Relaxed crystal structures

La3AlSn3 (C2/m), relaxed in r2SCAN:
{"group": "C2/m", "cell": {"a": 12.01, "b": 4.692, "c": 15.531, "beta": 108.59}, "sites": [["La", "4i", 0.0148, 0, 0.3828], ["La", "4i", 0.1033, 0, 0.9215], ["La", "4i", 0.2346, 0, 0.2311], ["Al", "4i", 0.2739, 0, 0.6187], ["Sn", "4i", 0.3471, 0, 0.4553], ["Sn", "4i", 0.3793, 0, 0.9237], ["Sn", "4i", 0.4849, 0, 0.7686]]}

La3AlSn3 (Cmcm), relaxed in r2SCAN:
{"group": "Cmcm", "cell": {"a": 4.586, "b": 12.023, "c": 15.462}, "sites": [["La", "8f", 0, 0.3287, 0.1015], ["La", "4c", 0, 0.0313, 0.25], ["Sn", "8f", 0, 0.6206, 0.1084], ["Al", "4c", 0, 0.7563, 0.25], ["Sn", "4a", 0, 0, 0]]}

La2SnSb (R-3m), relaxed in r2SCAN:
{"group": "R-3m", "cell": {"a": 4.527, "c": 23.982}, "sites": [["La", "6c", 0, 0, 0.2472], ["Sn", "3a", 0, 0, 0], ["Sb", "3b", 0, 0, 0.5]]}

La2SnAs (R-3m), relaxed in r2SCAN:
{"group": "R-3m", "cell": {"a": 4.341, "c": 23.86}, "sites": [["La", "6c", 0, 0, 0.2411], ["Sn", "3a", 0, 0, 0], ["As", "3b", 0, 0, 0.5]]}

La2Ru2Sn (P4/mbm), relaxed in r2SCAN:
{"group": "P4/mbm", "cell": {"a": 7.201, "c": 4.507}, "sites": [["La", "4h", 0.1852, 0.6852, 0.5], ["Ru", "4g", 0.3811, 0.8811, 0], ["Sn", "2a", 0, 0, 0]]}
